Relaxed structures from a DFT study of In on Co's site at the basal ⟨a⟩ edge dislocation in Co (P63/mmc)

They can include metastable forms and reference structures, such as a clean host or a free molecule. Learned potentials proposed many of the starting structures, and made any amorphous part.

The defect in the perfect supercell (Co255In, net moment 420.1 μB), relaxed in RPBE with the first 22 atoms held:
256
Lattice="20.1267 0 0 10.0633 16.312 0 0 0 8.7151" pbc="T T T"
Co 8.805 6.117 0.726
Co 11.321 6.117 0.726
Co 18.869 10.195 0.726
Co 21.385 10.195 0.726
Co 10.063 0 1.453
Co 10.063 4.078 1.453
Co 20.127 12.234 1.453
Co 10.063 2.039 2.905
Co 10.063 6.117 2.905
Co 20.127 10.195 2.905
Co 20.126 14.273 2.905
Co 8.805 6.117 5.084
Co 11.321 6.117 5.084
Co 18.869 10.195 5.084
Co 21.385 10.195 5.084
Co 10.063 0 5.81
Co 10.063 4.078 5.81
Co 20.127 12.234 5.81
Co 10.063 2.039 7.263
Co 10.063 6.117 7.263
Co 20.127 10.195 7.263
Co 20.126 14.273 7.263
Co 3.797 2.05 0.726
Co 6.301 2.041 0.726
Co 8.809 2.04 0.726
Co 11.318 2.041 0.726
Co 13.827 2.042 0.726
Co 16.331 2.05 0.727
Co 18.82 2.139 0.709
Co 21.434 2.138 0.708
Co 3.779 6.125 0.726
Co 6.292 6.117 0.727
Co 13.835 6.118 0.727
Co 16.348 6.125 0.726
Co 18.866 6.129 0.729
Co 21.389 6.129 0.728
Co 6.285 10.187 0.726
Co 8.802 10.183 0.728
Co 11.325 10.183 0.729
Co 13.842 10.187 0.726
Co 16.355 10.194 0.727
Co 23.899 10.195 0.727
Co 8.757 14.174 0.708
Co 11.371 14.175 0.709
Co 13.861 14.262 0.727
Co 16.364 14.27 0.727
Co 18.873 14.272 0.726
Co 21.381 14.272 0.726
Co 23.89 14.271 0.726
Co 26.394 14.262 0.727
Co 2.618 -0.001 1.445
Co 17.507 0 1.446
In -0.001 0 1.456
Co 5.058 0 1.452
Co 7.561 0 1.453
Co 12.564 0 1.453
Co 15.066 0 1.452
Co 2.528 4.096 1.458
Co 5.038 4.083 1.453
Co 7.55 4.079 1.452
Co 12.574 4.079 1.452
Co 15.086 4.083 1.453
Co 17.596 4.095 1.458
Co 20.126 4.105 1.455
Co 5.03 8.156 1.454
Co 7.545 8.152 1.453
Co 10.062 8.151 1.452
Co 12.579 8.152 1.453
Co 15.094 8.156 1.454
Co 17.609 8.159 1.453
Co 20.126 8.16 1.453
Co 22.642 8.159 1.453
Co 10.062 12.206 1.454
Co 12.591 12.216 1.458
Co 15.102 12.228 1.453
Co 17.614 12.232 1.452
Co 22.638 12.233 1.452
Co 25.15 12.228 1.453
Co 27.66 12.216 1.458
Co 2.518 2.036 2.908
Co 5.038 2.042 2.905
Co 7.552 2.04 2.905
Co 12.575 2.04 2.905
Co 15.09 2.042 2.905
Co 17.609 2.036 2.91
Co 5.032 6.118 2.906
Co 7.548 6.115 2.906
Co 12.579 6.115 2.906
Co 15.095 6.118 2.907
Co 17.609 6.132 2.909
Co 20.127 6.129 2.913
Co 22.645 6.132 2.909
Co 7.546 10.18 2.909
Co 10.064 10.184 2.912
Co 12.582 10.18 2.909
Co 15.096 10.194 2.906
Co 17.612 10.197 2.906
Co 22.642 10.197 2.906
Co 25.158 10.194 2.906
Co 12.581 14.276 2.909
Co 15.101 14.27 2.905
Co 17.616 14.272 2.905
Co 22.638 14.272 2.905
Co 25.153 14.27 2.905
Co 27.673 14.275 2.909
Co 20.127 2.136 2.965
Co 10.064 14.175 2.966
Co 3.797 0 3.633
Co 6.301 -0.001 3.631
Co 8.808 0 3.632
Co 11.316 0 3.632
Co 13.823 0 3.631
Co 16.327 0 3.634
Co 3.776 4.08 3.631
Co 6.292 4.078 3.631
Co 8.805 4.078 3.631
Co 11.319 4.078 3.631
Co 13.833 4.078 3.631
Co 16.348 4.08 3.631
Co 18.858 4.094 3.64
Co 21.393 4.095 3.64
Co 6.287 8.151 3.632
Co 8.803 8.151 3.632
Co 11.321 8.152 3.632
Co 13.837 8.152 3.632
Co 16.35 8.16 3.632
Co 18.866 8.16 3.632
Co 21.384 8.16 3.632
Co 23.9 8.16 3.632
Co 8.794 12.217 3.64
Co 11.329 12.217 3.64
Co 13.839 12.231 3.631
Co 16.355 12.233 3.631
Co 18.869 12.233 3.632
Co 21.382 12.234 3.631
Co 23.896 12.234 3.631
Co 26.412 12.231 3.631
Co 1.303 -0.001 3.718
Co 18.821 -0.001 3.718
Co 3.78 2.043 5.082
Co 6.296 2.039 5.083
Co 8.809 2.04 5.083
Co 11.319 2.04 5.083
Co 13.832 2.04 5.083
Co 16.347 2.043 5.083
Co 1.265 2.051 5.109
Co 18.863 2.051 5.109
Co 3.776 6.121 5.084
Co 6.291 6.115 5.084
Co 13.836 6.116 5.084
Co 16.351 6.121 5.084
Co 18.869 6.127 5.092
Co 21.385 6.127 5.092
Co 6.288 10.191 5.084
Co 8.806 10.185 5.092
Co 11.322 10.185 5.092
Co 13.839 10.191 5.084
Co 16.354 10.196 5.084
Co 23.9 10.196 5.084
Co 8.8 14.261 5.109
Co 11.328 14.261 5.109
Co 13.844 14.269 5.082
Co 16.36 14.272 5.083
Co 18.872 14.272 5.083
Co 21.383 14.272 5.083
Co 23.895 14.272 5.083
Co 26.41 14.269 5.082
Co -0.001 0 5.823
Co 2.538 0 5.814
Co 5.045 0 5.808
Co 7.555 0 5.809
Co 12.57 0 5.809
Co 15.079 0 5.809
Co 17.586 0 5.814
Co 2.521 4.089 5.811
Co 5.034 4.08 5.809
Co 7.549 4.078 5.809
Co 12.576 4.078 5.809
Co 15.09 4.08 5.809
Co 17.603 4.089 5.811
Co 20.125 4.087 5.814
Co 10.062 8.15 5.809
Co 5.03 8.156 5.81
Co 7.544 8.151 5.809
Co 12.579 8.151 5.809
Co 15.094 8.156 5.81
Co 17.608 8.16 5.809
Co 20.125 8.162 5.809
Co 22.643 8.16 5.809
Co 7.54 12.223 5.811
Co 10.062 12.225 5.814
Co 12.584 12.223 5.811
Co 15.098 12.232 5.809
Co 17.613 12.233 5.809
Co 22.639 12.234 5.809
Co 25.153 12.232 5.809
Co 5.043 2.043 7.261
Co 7.554 2.04 7.262
Co 12.574 2.04 7.261
Co 15.084 2.043 7.262
Co 20.127 2.039 7.279
Co 2.536 2.051 7.26
Co 17.591 2.051 7.261
Co 5.035 6.118 7.262
Co 7.549 6.115 7.263
Co 12.578 6.115 7.263
Co 15.092 6.118 7.262
Co 17.606 6.127 7.265
Co 20.127 6.133 7.268
Co 22.648 6.128 7.265
Co 7.543 10.185 7.264
Co 10.064 10.179 7.268
Co 12.585 10.185 7.265
Co 15.098 10.194 7.262
Co 17.612 10.197 7.263
Co 22.642 10.197 7.263
Co 25.156 10.194 7.262
Co 10.064 14.274 7.279
Co 12.6 14.261 7.261
Co 15.107 14.268 7.262
Co 17.617 14.272 7.262
Co 22.637 14.272 7.261
Co 25.147 14.269 7.262
Co 27.654 14.261 7.261
Co 1.321 0.001 7.921
Co 18.804 0 7.921
Co 3.808 0 7.984
Co 6.304 -0.001 7.987
Co 8.809 0 7.989
Co 11.315 0 7.988
Co 13.82 0 7.988
Co 16.317 0 7.985
Co 3.779 4.087 7.99
Co 6.293 4.08 7.988
Co 8.806 4.078 7.989
Co 11.318 4.079 7.988
Co 13.831 4.08 7.988
Co 16.346 4.087 7.989
Co 18.863 4.097 7.98
Co 21.388 4.096 7.98
Co 6.287 8.153 7.989
Co 8.803 8.151 7.988
Co 11.32 8.151 7.988
Co 13.837 8.153 7.989
Co 16.351 8.159 7.989
Co 18.867 8.16 7.988
Co 21.384 8.16 7.988
Co 23.9 8.159 7.989
Co 8.8 12.215 7.981
Co 11.324 12.215 7.981
Co 13.842 12.224 7.99
Co 16.356 12.232 7.988
Co 18.87 12.233 7.989
Co 21.382 12.233 7.988
Co 23.895 12.232 7.988
Co 26.409 12.225 7.99
